Relaxed structures: amorphous Hf35Al34Ta31 oxide

A learned potential made each cell by melting and quenching, and DFT then relaxed it at 0 K.

A cell of the glass, with its volume free (Al12Hf12O67Ta10), relaxed in r2SCAN+rVV10:
101
Lattice="10.8307 0 0 0 10.8307 0 0 0 10.8307" pbc="T T T"
O 9.225 1.488 0.043
O 9.191 8.58 0.021
O 1.112 4.288 0.066
O 3.84 5.999 0.136
O 1.156 7.915 0.075
O 4.076 2.775 0.248
Hf 10.159 3.202 0.232
Hf 7.159 1.38 0.262
Ta 2.955 4.333 0.535
O 0.849 1.88 0.701
O 2.358 10.799 0.706
O 4.199 8.494 0.821
O 5.242 0.514 0.963
O 7.056 5.806 1.127
Al 10.683 8.402 1.138
Ta 7.752 7.562 1.237
Hf 2.649 7.35 1.396
O 10.619 10.189 1.462
O 8.083 10.783 1.538
O 6.541 2.669 1.824
Al 7.566 4.165 1.809
Al 1.233 0.651 1.918
O 9.417 3.828 1.979
O 2.124 5.507 2.003
O 9.522 7.354 2.111
Hf 4.599 1.95 2.251
O 3.914 3.885 2.28
O 6.665 8.442 2.397
O 1.049 8.065 2.571
O 2.605 1.491 2.808
O 3.908 7.01 3.049
Hf 9.249 0.004 3.159
O 0.278 0.877 3.445
O 7.797 4.726 3.526
O 4.478 9.931 3.523
Al 9.571 4.215 3.732
Hf 3.283 5.11 3.761
Ta 5.302 8.235 3.804
O 0.644 3.672 3.996
Ta 10.607 7.704 3.985
O 9.399 9.103 4.137
O 5.053 1.844 4.22
O 8.227 1.094 4.351
O 10.235 5.86 4.476
O 6.535 6.902 4.544
Ta 1.736 1.862 4.595
O 4.991 4.845 4.715
O 2.999 3.309 4.919
Al 6.798 5.131 4.978
O 2.08 5.887 5.215
O 1.047 8.233 5.174
Hf 4.92 0.083 5.28
O 9.259 3.382 5.253
Al 0.667 4.826 5.335
O 6.177 9.244 5.262
O 2.886 0.602 5.377
Al 4.832 3.188 5.442
O 4.218 7.69 5.491
O 6.645 3.359 5.57
Al 2.519 7.479 5.852
Ta 8.06 2.151 5.975
O 0.524 1.638 6.1
O 6.487 0.913 6.415
Hf 6.12 7.497 6.598
O 7.078 5.742 6.674
O 0.607 4.234 6.893
O 4.452 2.796 7.147
O 8.992 0.699 7.205
O 4.577 10.259 7.171
O 2.452 8.166 7.402
O 1.265 10.312 7.439
Ta 10.812 0.828 7.694
Al 2.989 9.837 7.688
O 8.1 3.074 7.77
O 7.253 8.74 7.779
Hf 6.634 10.654 8.146
O 5.02 7.062 8.233
O 9.891 8.308 8.344
Hf 0.993 4.522 8.725
O 1.138 6.402 8.737
Hf 0.931 8.355 8.844
O 0.622 2.166 8.924
Ta 4.377 2.664 8.985
Ta 7.855 4.419 8.981
Al 8.334 8.124 9.113
O 7.846 6.323 9.192
O 3.143 1.218 9.251
O 6.043 1.677 9.33
O 3.028 4.106 9.272
O 5.869 4.456 9.316
O 9.829 4.406 9.413
O 2.741 9.532 9.415
O 5.364 9.941 9.507
O 0.1 10.603 9.654
O 7.928 10.614 9.706
Hf 5.614 6.419 9.885
Al 1.511 0.923 10.131
O 6.826 8.019 10.469
O 7.88 3.542 10.752
Ta 4.053 10.104 10.751
Al 9.423 10.523 10.78

A cell of the glass, with its volume free (Al11Hf12O68Ta11), relaxed in r2SCAN+rVV10:
102
Lattice="10.6293 0 0 0 10.6293 0 0 0 10.6293" pbc="T T T"
O 6.08 1.157 0.055
Ta 8.103 5.688 0.089
O 8.686 1.557 0.283
Hf 1.376 4.867 0.26
O 0.594 8.478 0.258
O 2.795 9.481 0.391
O 2.92 6.994 0.51
O 0.056 3.42 0.948
O 8.728 7.445 1.016
Hf 7.088 8.623 1.063
O 5.082 8.645 1.187
Ta 1.077 10.388 1.207
O 5.044 2.914 1.516
Al 10.362 7.566 1.504
O 0.709 6.084 1.648
O 4.772 5.926 1.715
O 1.541 1.401 1.845
O 7.898 5.154 1.843
Al 5.945 1.258 1.852
O 2.4 4.013 1.865
Ta 3.4 8.291 1.917
O 9.964 10.227 1.949
O 7.218 10.396 2.017
Ta 4.261 4.355 2.491
O 4.592 0.566 2.721
O 2.005 9.435 2.678
Ta 0.843 2.926 2.813
O 6.917 7.658 3.015
Ta 8.641 0.502 3.145
O 7.116 1.862 3.103
O 9.894 1.956 3.202
O 10.396 7.578 3.265
Al 0.941 6.204 3.378
O 2.473 7.084 3.424
Hf 7.356 5.742 3.736
O 4.252 8.714 3.761
O 5.778 4.274 3.856
O 0.436 4.601 3.971
O 1.965 2.143 4.134
O 3.344 4.741 4.091
O 8.798 9.541 4.245
O 8.29 4.037 4.339
Al 5.879 8.273 4.278
Hf 4.383 0.206 4.555
Al 2.514 8.392 4.681
O 8.932 6.365 4.873
Al 9.674 8.051 4.89
Hf 6.969 2.717 5.003
O 6.185 9.827 5.091
O 8.209 1.062 5.2
O 2.596 10.161 5.233
O 4.942 2.023 5.262
O 5.883 6.822 5.308
O 0.801 8.259 5.443
Hf 4.235 3.99 5.643
Al 1.479 2.174 5.786
Hf 9.667 4.508 5.784
Al 7.909 9.998 5.854
O 10.469 2.641 6.001
O 3.457 7.975 6.189
O 2.404 3.534 6.271
O 6.109 4.094 6.414
O 10.213 0.025 6.507
O 8.612 8.459 6.501
O 8.198 3.028 6.723
Al 9.291 1.522 6.822
Hf 1.245 9.759 6.824
O 0.555 5.276 7.004
O 3.81 5.441 7.041
Ta 4.936 7.186 7.04
O 1.849 1.14 7.132
O 8.643 5.349 7.38
O 7.74 0.004 7.584
O 6.094 8.478 7.665
Hf 2.293 4.526 7.998
Ta 7.156 4.274 8.081
O 5.974 5.862 8.213
O 0.71 8.26 8.21
Al 7.779 8.723 8.184
O 3.594 2.756 8.346
Hf 10.208 6.531 8.356
O 9.338 1.704 8.61
O 6.49 2.414 8.618
O 2.462 9.951 8.613
O 3.895 7.501 8.881
O 8.505 7.314 9.005
Ta 2.226 1.369 9.057
O 1.096 3.214 9.248
O 1.59 6.155 9.18
Ta 7.654 0.923 9.474
O 8.529 3.997 9.639
Ta 2.173 8.224 9.58
O 7.595 9.63 9.885
Hf 4.906 2.77 9.977
O 3.476 4.567 10.047
O 0.738 0.733 10.121
Al 9.903 2.646 10.081
O 6.205 4.507 10.123
O 10.07 5.716 10.201
Hf 4.786 6.162 10.198
O 3.458 1.389 10.419
O 6.581 6.933 10.626

A cell of the glass, with its volume free (Al12Hf12O67Ta10), relaxed in r2SCAN+rVV10:
101
Lattice="10.6832 0 0 0 10.6832 0 0 0 10.6832" pbc="T T T"
O 7.207 2.15 0.506
O 7.179 5.28 0.485
Ta 9.095 6.312 0.465
O 5.488 7.701 0.579
Al 5.526 1.622 0.807
Hf 1.373 0.631 1.041
O 0.019 7.079 0.98
Hf 1.712 7.972 0.955
O 1.619 2.77 1.135
Hf 3.392 3.819 1.071
O 9.707 4.562 1.119
O 6.051 0.017 1.313
Ta 8.207 0.659 1.612
O 1.881 5.388 1.587
O 10.063 0.97 1.824
Al 0.549 4.132 1.781
Hf 4.824 9.179 1.845
O 0.748 9.555 1.864
O 3.253 10.586 1.909
O 4.945 2.743 2.009
Hf 6.274 6.298 1.956
O 4.503 5.333 2.058
O 8.265 6.942 2.181
O 3.145 7.837 2.37
O 8.415 9.866 3.022
O 5.972 8.018 3.085
O 7.585 1.73 3.163
O 2.951 3.838 3.173
O 1.511 1.017 3.362
Hf 2.952 6.01 3.397
O 0.344 3.566 3.451
O 6.56 4.938 3.591
Hf 10.61 10.116 3.653
O 5.005 10.155 3.74
Al 9 7.215 3.762
O 10.55 7.996 3.825
Al 1.857 2.673 3.94
Hf 4.963 3.56 3.865
Ta 3.216 0.082 4.119
O 9.106 5.606 4.406
O 1.2 5.964 4.355
O 1.773 9.485 4.44
Hf 6.83 9.462 4.411
O 3.642 1.918 4.456
Al 8.387 1.763 4.705
O 9.934 0.9 4.942
O 4.118 5.103 4.874
O 7.902 7.89 5.016
Hf 10.613 4.517 5.24
O 3.071 7.359 5.241
O 8.79 3.349 5.359
Hf 7.448 4.898 5.383
Ta 1.138 7.755 5.473
O 7.701 0.266 5.565
O 1.589 3.219 5.593
O 6.156 3.211 5.582
O 10.366 9.214 5.822
O 3.647 10.415 5.937
O 5.964 6.233 6.201
Al 4.137 6.311 6.274
O 5.861 8.937 6.298
O 0.16 6.448 6.501
Ta 9.404 10.574 6.716
Al 2.668 3.557 6.881
O 8.415 6.048 7.01
O 2.822 5.269 7.086
Ta 7.181 7.514 7.114
O 0.656 0.726 7.204
Al 5.903 2.682 7.262
O 1.747 8.615 7.296
O 10.424 4.018 7.377
Ta 4.833 10.2 7.426
O 4.169 2.862 7.499
O 5.941 0.949 7.564
O 9.036 1.532 7.626
O 8.075 9.25 7.673
Al 10.043 5.691 7.982
O 4.087 7.049 7.986
O 3.172 0.399 8.333
Ta 10.655 2.313 8.396
O 1.892 2.973 8.37
O 6.851 3.543 8.413
Ta 1.449 10.068 8.464
O 10.209 9.754 8.566
O 6.466 7.216 8.74
Al 3.332 2.068 8.903
Ta 2.644 6.01 8.914
O 0.811 6.144 9.003
O 4.964 9.406 9.107
O 9.056 5.313 9.408
Al 8.718 9.334 9.392
Al 4.925 7.711 9.534
O 0.981 1.092 9.74
O 9.662 2.734 9.867
O 3.409 4.627 9.896
Hf 7.909 3.716 10.029
O 8.702 7.777 10.043
O 3.151 7.353 10.213
O 1.799 9.546 10.302
O 4.144 2.084 10.444
O 8.391 10.446 10.65

A cell of the glass, with its volume free (Al12Hf12O67Ta10), relaxed in r2SCAN+rVV10:
101
Lattice="10.6152 0 0 0 10.6152 0 0 0 10.6152" pbc="T T T"
O 2.089 10.579 0.042
Hf 0.411 1.358 0.147
O 6.998 7.444 0.212
O 3.891 2.212 0.327
O 3.781 5.13 0.384
Ta 5.283 6.199 0.626
Ta 8.097 3.662 0.693
Al 1.385 9.154 0.837
O 6.601 4.82 0.906
O 6.559 9.732 0.957
O 0.782 5.129 1.138
O 7.091 2.118 1.369
Hf 8.447 8.462 1.413
O 9.689 6.772 1.594
O 10.442 9.175 1.713
O 2.525 8.604 2.031
O 0.631 1.026 2.112
Al 4.146 2.394 2.059
O 9.073 4.264 2.136
Ta 6.68 0.536 2.265
O 8.457 10.39 2.302
O 5.122 6.845 2.351
O 4.827 0.901 2.723
O 5.215 3.571 2.9
Ta 10.406 5.605 2.963
O 7.506 7.744 2.982
O 1.95 6.054 3.128
Al 10.078 10.389 3.064
O 2.809 2.614 3.224
O 0.571 3.798 3.673
Ta 2.113 7.971 3.722
O 5.802 9.478 3.823
Hf 1.51 1.246 4.015
O 0.129 7.341 3.969
Ta 5.88 7.582 3.995
O 1.016 9.82 4.016
O 7.014 1.117 4.132
O 9.872 1.41 4.086
Hf 2.415 4.468 4.204
O 3.865 7.68 4.327
O 6.469 5.7 4.539
Ta 5.9 3.811 4.604
O 9.454 5.222 4.63
O 9.212 9.749 4.653
O 7.732 3.492 4.847
O 3.093 0.238 5.041
Hf 5.198 0.398 5.056
Hf 9.777 3.15 5.143
Al 8.279 0.475 5.259
O 4.105 4.548 5.271
O 8.485 7.457 5.625
O 5.092 2.371 5.74
Hf 10.282 8.444 5.682
O 1.08 2.185 5.775
O 1.551 5.275 5.785
O 1.8 8.111 5.759
Hf 7.981 5.523 6.064
O 5.88 7.704 6.113
O 6.979 10.242 6.24
O 8.883 1.651 6.408
O 6.202 4.51 6.827
Al 7.454 8.419 6.843
Hf 2.761 9.806 6.819
Al 4.181 3.8 6.923
O 4.696 10.399 6.922
O 9.126 4.01 7.075
Hf 1.942 6.446 7.28
O 0.766 9.835 7.293
Al 1.512 2.02 7.513
O 8.962 9.178 7.453
O 2.526 3.425 7.567
O 0.127 7.284 7.579
O 3.314 8.067 7.724
O 3.82 5.548 7.75
O 7.655 6.7 7.765
Hf 5.086 7.12 7.943
Al 6.113 10.593 7.994
O 2.655 0.81 8.192
Ta 8.795 2.323 8.242
O 0.015 1.836 8.393
O 7.436 1.046 8.486
O 6.44 8.845 8.456
O 4.721 3.242 8.601
Al 6.163 4.168 8.554
Ta 10.331 8.981 8.713
O 1.437 5.472 9.133
O 7.544 3.507 9.269
O 6.041 5.755 9.285
Al 7.86 6.555 9.51
O 4.982 10.54 9.545
Hf 2.981 3.951 9.589
Al 3.473 0.787 9.872
O 9.216 7.738 9.861
O 10.08 10.35 9.94
O 9.033 5.274 10.105
O 4.621 7.688 10.058
O 1.04 7.983 10.142
O 1.575 2.782 10.169
Al 5.779 9.033 10.171
O 9.31 2.394 10.441
Ta 0.126 6.182 10.412

A cell of the glass, with its volume free (Al11Hf12O68Ta11), relaxed in r2SCAN+rVV10:
102
Lattice="10.9239 0 0 0 10.9239 0 0 0 10.9239" pbc="T T T"
Al 9.894 3.755 0.089
O 3.562 3.725 0.18
Al 0.604 6.631 0.319
Hf 6.101 10.301 0.292
O 2.741 1.018 0.6
O 4.179 9.871 0.695
O 7.782 6.44 1.076
O 10.717 7.845 1.329
O 1.849 6.17 1.454
O 1.468 3.234 1.637
Hf 0.429 9.898 1.609
Hf 5.026 3.034 1.695
O 6.487 4.458 1.711
Ta 8.628 8.197 1.67
O 7.072 9.214 1.703
O 9.685 3.485 1.811
O 5.618 0.983 1.855
O 10.637 0.86 2.215
Hf 3.573 0.106 2.289
Al 0.171 2.522 2.492
O 9.528 9.637 2.573
Al 7.194 5.783 2.719
O 2.011 9.896 2.655
O 4.031 4.541 2.787
O 3.435 2.05 3.095
Ta 2.67 5.747 3.063
Al 9.207 0.244 3.443
Al 8.89 3.308 3.393
O 8.449 7.1 3.354
O 8.161 1.741 3.479
O 5.728 2.95 3.659
O 5.88 6.471 3.663
O 8.092 4.725 3.891
O 3.461 7.084 4.031
O 4.638 10.621 4.004
O 10.557 3.045 4.142
Hf 6.215 1.017 4.193
O 7.675 10.443 4.206
O 1.924 4.549 4.327
Ta 3.952 3.271 4.628
O 10.434 0.024 4.68
O 10.457 5.641 5.049
Ta 8.705 6.193 5.201
Al 0.464 4.179 5.263
Ta 5.149 6.694 5.343
O 2.2 10.093 5.427
O 4.33 4.907 5.541
O 5.846 8.538 5.47
O 5.04 2.071 5.711
O 8.716 7.941 5.811
Hf 4.147 9.781 5.824
O 2.563 2.601 5.867
O 6.844 5.79 5.91
Hf 7.607 9.563 5.973
Ta 0.554 10.611 6.121
O 6.011 10.915 6.247
O 3.567 7.87 6.456
O 8.639 0.39 6.656
O 0.631 1.292 7.101
O 0.557 4.005 7.056
O 10.536 9.39 7.118
O 8.857 5.444 7.206
O 0.987 6.734 7.185
O 3.801 10.787 7.536
Ta 1.881 2.631 7.633
Hf 5.201 1.283 7.685
Al 7.013 5.737 7.716
O 5.758 7.041 7.707
Ta 2.491 7.541 8.003
O 3.98 2.886 8.065
O 1.814 9.4 8.246
O 7.754 9.434 8.18
O 7.12 1.807 8.306
Hf 10.543 5.852 8.31
O 3.405 5.876 8.442
Ta 8.424 0.251 8.476
O 6.045 4.464 8.582
O 9.645 7.569 8.677
Hf 10.899 9.127 9.138
O 10.077 0.073 9.222
O 2.182 1.348 9.154
O 2.055 3.891 9.215
Ta 4.188 4.415 9.333
O 7.598 6.374 9.338
Al 5.228 7.453 9.358
Al 8.029 8.092 9.429
O 3.751 8.401 9.352
O 5.04 0.408 9.627
O 1.099 7.254 9.657
Hf 3.109 10.435 9.743
Al 7.163 2.269 10.014
O 6.368 8.583 10.097
O 8.314 3.583 10.276
O 0.055 2.55 10.412
O 5.048 5.95 10.412
O 7.62 0.629 10.46
O 10.52 5.328 10.454
O 5.795 3.11 10.654
Hf 6.891 5.082 10.704
O 8.998 8.834 10.723
O 1.2 9.876 10.695
Ta 1.906 2.607 10.806
